Relaxed crystal structures

Sr(PF6)2 (P-4m2), relaxed in r2SCAN+rVV10:
{"group": "P-4m2", "cell": {"a": 5.287, "c": 7.305}, "sites": [["Sr", "1a", 0, 0, 0], ["P", "2g", 0, 0.5, 0.2646], ["F", "2g", 0, 0.5, 0.0315], ["F", "2g", 0, 0.5, 0.4773], ["F", "8l", 0.2143, 0.2824, 0.2513]]}

SrZnF4 (I41/a), relaxed in r2SCAN+rVV10:
{"group": "I4_1/a", "origin": 2, "cell": {"a": 5.418, "c": 11.551}, "sites": [["Zn", "4a", 0, 0.25, 0.125], ["Sr", "4b", 0, 0.25, 0.625], ["F", "16f", 0.1673, -0.0013, 0.2117]]}

Sr3CdF8 (Pm-3m), relaxed in r2SCAN+rVV10:
{"group": "Pm-3m", "cell": {"a": 5.664}, "sites": [["Cd", "1a", 0, 0, 0], ["Sr", "3c", 0, 0.5, 0.5], ["F", "8g", 0.2426, 0.2426, 0.2426]]}

SrCaZn2F8 (I-4), relaxed in r2SCAN+rVV10:
{"group": "I-4", "cell": {"a": 5.327, "c": 11.234}, "sites": [["Zn", "2a", 0, 0, 0], ["Zn", "2d", 0, 0.5, 0.75], ["Sr", "2b", 0, 0, 0.5], ["Ca", "2c", 0, 0.5, 0.25], ["F", "8g", 0.1646, 0.7437, 0.0917], ["F", "8g", 0.8169, 0.7541, 0.6656]]}

Sr2ZnBeF8 (I-4), relaxed in r2SCAN+rVV10:
{"group": "I-4", "cell": {"a": 5.225, "c": 11.704}, "sites": [["Zn", "2a", 0, 0, 0], ["Be", "2d", 0, 0.5, 0.75], ["Sr", "2b", 0, 0, 0.5], ["Sr", "2c", 0, 0.5, 0.25], ["F", "8g", 0.1438, 0.7225, 0.0812], ["F", "8g", 0.8669, 0.7156, 0.676]]}

Sr2MgZnF8 (Cm), relaxed in r2SCAN+rVV10:
{"group": "Cm", "cell": {"a": 14.346, "b": 3.97, "c": 5.589, "beta": 89.44}, "sites": [["Zn", "2a", 0.413, 0, 0], ["Mg", "2a", 0.5836, 0, 0.4951], ["Sr", "2a", 0.8425, 0, 0.4498], ["Sr", "2a", 0.1576, 0, 0.9414], ["F", "2a", 0.2932, 0, 0.2056], ["F", "2a", 0.6998, 0, 0.6855], ["F", "2a", 0.3294, 0, 0.7201], ["F", "2a", 0.6583, 0, 0.2056], ["F", "2a", 0.4615, 0, 0.3503], ["F", "2a", 0.5338, 0, 0.8329], ["F", "2a", 0.9143, 0, 0.0241], ["F", "2a", 0.0822, 0, 0.5161]]}

SrCa3CdF10 (Cm), relaxed in r2SCAN+rVV10:
{"group": "Cm", "cell": {"a": 12.238, "b": 5.481, "c": 8.658, "beta": 134.94}, "sites": [["Cd", "2a", 0, 0, 0], ["Sr", "2a", 0.1984, 0, 0.7979], ["Ca", "2a", 0.3955, 0, 0.5946], ["Ca", "2a", 0.5985, 0, 0.3955], ["Ca", "2a", 0.7969, 0, 0.1988], ["F", "4b", -0.0085, 0.2573, 0.4888], ["F", "4b", 0.1973, 0.2492, 0.2968], ["F", "4b", 0.4045, 0.2586, 0.1056], ["F", "4b", 0.5955, 0.2431, 0.9022], ["F", "4b", 0.8005, 0.2415, 0.6934]]}
